Relaxed crystal structures

Ta2IrC (R-3m), relaxed in r2SCAN:
{"group": "R-3m", "cell": {"a": 3.055, "c": 20.584}, "sites": [["C", "3a", 0, 0, 0], ["Ir", "3b", 0, 0, 0.5], ["Ta", "6c", 0, 0, 0.2723]]}

Hf2PbC (R-3m), relaxed in r2SCAN:
{"group": "R-3m", "cell": {"a": 3.383, "c": 21.935}, "sites": [["C", "3a", 0, 0, 0], ["Pb", "3b", 0, 0, 0.5], ["Hf", "6c", 0, 0, 0.2798]]}

W2OsC (R-3m), relaxed in PBEsol:
{"group": "R-3m", "cell": {"a": 2.971, "c": 20.157}, "sites": [["C", "3a", 0, 0, 0], ["Os", "3b", 0, 0, 0.5], ["W", "6c", 0, 0, 0.2744]]}

Pa2PbC (R-3m), relaxed in r2SCAN:
{"group": "R-3m", "cell": {"a": 3.391, "c": 25.977}, "sites": [["C", "3a", 0, 0, 0], ["Pb", "3b", 0, 0, 0.5], ["Pa", "6c", 0, 0, 0.276]]}

Pa2CBi (R-3m), relaxed in r2SCAN:
{"group": "R-3m", "cell": {"a": 3.396, "c": 26.053}, "sites": [["C", "3a", 0, 0, 0], ["Bi", "3b", 0, 0, 0.5], ["Pa", "6c", 0, 0, 0.2764]]}

Pa2TlC (R-3m), relaxed in r2SCAN:
{"group": "R-3m", "cell": {"a": 3.38, "c": 25.952}, "sites": [["C", "3a", 0, 0, 0], ["Tl", "3b", 0, 0, 0.5], ["Pa", "6c", 0, 0, 0.2759]]}

Pa2PbC (P4/nmm), relaxed in r2SCAN:
{"group": "P4/nmm", "origin": 2, "cell": {"a": 3.598, "c": 13.941}, "sites": [["Pa", "2c", 0.25, 0.25, 0.088], ["C", "2c", 0.25, 0.25, 0.9137], ["Pa", "2c", 0.25, 0.25, 0.7484], ["Pb", "2c", 0.25, 0.25, 0.4119]]}

Pa2PbC (P-3m1), relaxed in r2SCAN:
{"group": "P-3m1", "cell": {"a": 3.409, "c": 8.66}, "sites": [["C", "1a", 0, 0, 0], ["Pb", "1b", 0, 0, 0.5], ["Pa", "2d", "1/3", "2/3", 0.1702]]}
